Relaxed structures: In0.8125Ga0.1875As/In0.25Al0.1875Ga0.5625As0.5Sb0.5 on InP(001)

Each layer is strained to the substrate's lattice, and an alloy is one quasirandom cell.

Bulk In0.25Al0.1875Ga0.5625As0.5Sb0.5, strained in its (001) plane (3 Al, 8 As, 9 Ga, 4 In and 8 Sb atoms), relaxed in r2SCAN+rVV10:
32
Lattice="8.3226 0 0 0 8.3226 0 0 0 12.1847" pbc="T T T"
Al 4.181 0.084 0.678
Ga 4.089 4.12 0.786
In 8.274 8.234 0.797
Ga 0.108 4.225 0.898
As 2.133 4.227 2.281
Sb 6.226 4.155 2.365
Sb 2.192 8.246 2.356
Sb 6.109 0.043 2.471
Ga 2.2 6.115 3.83
In 2.087 2.191 3.932
Ga 6.105 6.227 3.942
Ga 6.237 2.127 4.059
Sb 0.023 6.216 5.323
As 4.117 6.194 5.369
As 4.219 2.12 5.479
As 8.27 2.118 5.477
Al 4.08 8.29 6.725
Ga 0.084 0.059 6.829
Ga 4.167 4.191 6.824
Ga 8.306 4.117 6.913
As 2.115 4.21 8.212
As 6.199 4.212 8.236
As 2.121 8.269 8.219
Sb 6.221 8.25 8.284
Al 2.116 6.225 9.625
In 2.18 2.089 9.77
Ga 6.229 6.099 9.767
In 6.126 2.195 9.89
Sb 0.038 6.106 11.251
Sb 4.147 6.216 11.341
As 4.111 2.127 11.54
Sb 0.032 2.189 11.486

A superlattice of the two layers (4 Al, 36 As, 19 Ga, 25 In and 12 Sb atoms), relaxed in r2SCAN:
96
Lattice="8.3226 0 0 0 8.3226 0 0 0 36.6765" pbc="T T T"
In 4.18 8.287 0.713
In 8.288 0.016 0.828
In 8.278 4.143 0.821
Ga 4.202 4.181 0.777
As 2.188 4.15 2.187
As 2.114 0.014 2.3
As 6.13 4.257 2.323
As 6.189 8.206 2.404
In 2.142 2.121 3.829
In 6.184 2.097 3.828
In 2.113 6.205 3.804
Ga 6.19 6.202 3.844
As 8.227 6.226 5.237
As 0.002 2.081 5.317
As 4.237 6.145 5.367
As 4.163 2.174 5.474
Ga 4.177 4.182 6.877
In 8.309 4.175 6.86
In 4.171 8.296 6.886
In 8.305 8.296 6.862
As 2.177 4.177 8.324
As 6.146 4.165 8.343
As 2.081 8.316 8.439
As 6.235 0 8.462
In 2.12 2.12 9.976
In 6.207 2.121 9.976
In 2.12 6.211 9.973
In 6.203 6.206 9.973
As 8.314 2.095 11.513
As 8.321 6.231 11.482
As 4.176 2.17 11.628
As 4.164 6.161 11.609
Ga 4.174 4.179 13.056
In 8.307 4.182 13.077
In 4.189 8.315 13.112
In 8.291 8.305 13.069
As 2.192 4.174 14.491
As 2.066 0.005 14.619
As 6.129 4.252 14.561
As 6.253 8.232 14.733
In 2.103 2.133 16.112
In 6.226 2.146 16.13
In 2.122 6.208 16.129
Ga 6.198 6.175 16.109
As 8.219 6.101 17.534
As 4.156 2.114 17.731
As 0.013 2.225 17.67
As 4.272 6.23 17.667
Al 4.21 0.01 19.001
In 8.264 8.283 18.999
Ga 0.045 4.211 19.116
Ga 4.138 4.176 19.101
As 2.102 4.247 20.498
Sb 2.167 8.237 20.602
Sb 6.241 4.151 20.69
Sb 6.146 0.052 20.765
Ga 2.176 6.112 22.09
In 2.086 2.203 22.162
Ga 6.13 6.239 22.235
Ga 6.239 2.122 22.362
Sb 0.033 6.215 23.623
As 4.11 6.198 23.626
As 4.201 2.122 23.748
As 8.288 2.122 23.752
Al 4.076 8.29 24.997
Ga 0.096 0.066 25.109
Ga 4.162 4.196 25.098
Ga 8.313 4.114 25.201
As 2.117 4.212 26.501
As 6.199 4.21 26.516
As 2.127 8.27 26.5
Sb 6.223 8.251 26.554
Al 2.113 6.231 27.907
Ga 6.23 6.101 28.048
In 2.172 2.086 28.053
In 6.135 2.191 28.174
Sb 0.042 6.116 29.542
Sb 4.141 6.216 29.617
As 4.11 2.128 29.81
Sb 0.036 2.171 29.79
Al 4.175 0.087 31.131
Ga 4.077 4.117 31.245
In 8.273 8.223 31.315
Ga 0.124 4.225 31.367
As 2.14 4.211 32.775
Sb 6.222 4.153 32.794
Sb 2.221 8.246 32.85
Sb 6.069 0.033 32.949
Ga 2.246 6.11 34.324
Ga 6.076 6.197 34.397
Ga 6.215 2.145 34.499
In 2.1 2.178 34.459
Sb 0.016 6.231 35.715
As 8.217 2.087 35.906
As 4.146 6.1 35.898
As 4.26 2.204 35.993
